Relaxed crystal structures

Ti3Mn2 (I4/mmm), relaxed in r2SCAN+rVV10:
{"group": "I4/mmm", "cell": {"a": 3.013, "c": 15.547}, "sites": [["Ti", "2a", 0, 0, 0], ["Mn", "4e", 0, 0, 0.4018], ["Ti", "4e", 0, 0, 0.1855]]}

Cr3N2 (I4/mmm), relaxed in r2SCAN+rVV10:
{"group": "I4/mmm", "cell": {"a": 2.917, "c": 11.585}, "sites": [["Cr", "2a", 0, 0, 0], ["Cr", "4e", 0, 0, 0.3436], ["N", "4e", 0, 0, 0.1689]]}

Sr2NiN2 (I4/mmm), relaxed in r2SCAN+rVV10:
{"group": "I4/mmm", "cell": {"a": 3.801, "c": 12.402}, "sites": [["Ni", "2a", 0, 0, 0], ["Sr", "4e", 0, 0, 0.3517], ["N", "4e", 0, 0, 0.1403]]}

Cr3Mn2 (I4/mmm), relaxed in r2SCAN+rVV10:
{"group": "I4/mmm", "cell": {"a": 2.979, "c": 15.415}, "sites": [["Cr", "2a", 0, 0, 0], ["Mn", "4e", 0, 0, 0.3981], ["Cr", "4e", 0, 0, 0.2003]]}

Cr2Mn3 (I4/mmm), relaxed in r2SCAN+rVV10:
{"group": "I4/mmm", "cell": {"a": 2.974, "c": 14.978}, "sites": [["Mn", "2a", 0, 0, 0], ["Cr", "4e", 0, 0, 0.3991], ["Mn", "4e", 0, 0, 0.1963]]}

Co2Zn3 (I4/mmm), relaxed in r2SCAN+rVV10:
{"group": "I4/mmm", "cell": {"a": 2.642, "c": 17.646}, "sites": [["Zn", "2a", 0, 0, 0], ["Co", "4e", 0, 0, 0.4023], ["Zn", "4e", 0, 0, 0.1953]]}

Co2Zn2Al (I4/mmm), relaxed in r2SCAN+rVV10:
{"group": "I4/mmm", "cell": {"a": 2.824, "c": 14.89}, "sites": [["Al", "2a", 0, 0, 0], ["Co", "4e", 0, 0, 0.4047], ["Zn", "4e", 0, 0, 0.193]]}

MoCr2Mn2 (I4/mmm), relaxed in r2SCAN+rVV10:
{"group": "I4/mmm", "cell": {"a": 2.951, "c": 15.59}, "sites": [["Mo", "2a", 0, 0, 0], ["Mn", "4e", 0, 0, 0.3938], ["Cr", "4e", 0, 0, 0.2021]]}

MoCr2Mn2 (I4/mmm), no spin, relaxed in r2SCAN+rVV10:
{"group": "I4/mmm", "cell": {"a": 2.769, "c": 15.384}, "sites": [["Mo", "2a", 0, 0, 0], ["Mn", "4e", 0, 0, 0.3815], ["Cr", "4e", 0, 0, 0.2009]]}

Cr3Mn2 (I4/mmm), relaxed in r2SCAN+rVV10:
{"group": "I4/mmm", "cell": {"a": 2.943, "c": 14.976}, "sites": [["Cr", "2a", 0, 0, 0], ["Cr", "4e", 0, 0, 0.4008], ["Mn", "4e", 0, 0, 0.1951]]}

Cr3Mn2 (P-421m), relaxed in r2SCAN+rVV10:
{"group": "P-42_1m", "cell": {"a": 9.332, "c": 4.821}, "sites": [["Cr", "2c", 0, 0.5, 0.2415], ["Cr", "4e", 0.1865, 0.6865, 0.0002], ["Cr", "4e", 0.1902, 0.6902, 0.5088], ["Cr", "8f", 0.0389, 0.1446, 0.7801], ["Mn", "4e", 0.3983, 0.8983, 0.2431], ["Mn", "8f", 0.0585, 0.2326, 0.2746]]}
